Relaxed surfaces of PtNi2Pd2Ag (P4/mmm)

Miller indices refer to the conventional cell with roughly a = 2.8 Å, c = 11.0 Å. A slab's termination, or an adsorbate's site, needn't be the most stable one. Unless it was free, the lattice is the bulk crystal's, which may come from another functional.

A (001) slab (1 Ag, 2 Ni, 2 Pd and 1 Pt atoms, net moment 2.8 μB), relaxed in r2SCAN with the first 2 atoms held:
6
Lattice="2.7531 0 0 0 2.7531 0 0 0 23.3873" pbc="T T F"
Pt 1.377 1.377 10.642
Ni 0 0 12.383
Pd 1.377 1.377 7.219
Ni 0 0 8.894
Pd 1.377 1.377 14.091
Ag 0 0 16.156

A (103) slab (5 Ag, 10 Ni, 10 Pd and 5 Pt atoms, net moment 14.6 μB), relaxed in r2SCAN:
30
Lattice="2.7531 0 0 0 13.8275 0 0 0 23.5358" pbc="T T F"
Pd 1.377 1.93 7.193
Ag 0 4.489 7.196
Ni 0 13.56 7.339
Pd 1.377 7.009 7.448
Pt 1.377 11.394 7.47
Ni 0 9.155 7.56
Pd 1.377 0.348 9.445
Ag 0 2.827 9.487
Pd 1.377 5.289 9.602
Ni 0 7.512 9.568
Ni 0 11.984 9.552
Pt 1.377 9.76 9.695
Ni 0 5.844 11.707
Pd 1.377 12.488 11.667
Ag 0 1.158 11.768
Pt 1.377 8.072 11.768
Ni 0 10.3 11.829
Pd 1.377 3.656 11.869
Pt 1.377 6.384 13.841
Pd 1.377 10.855 13.933
Ni 0 4.16 13.984
Ni 0 8.632 13.968
Ag 0 13.317 14.048
Pd 1.377 1.969 14.091
Ni 0 6.989 15.976
Pt 1.377 4.75 16.065
Pd 1.377 9.135 16.088
Ni 0 2.584 16.197
Pd 1.377 0.387 16.343
Ag 0 11.655 16.339
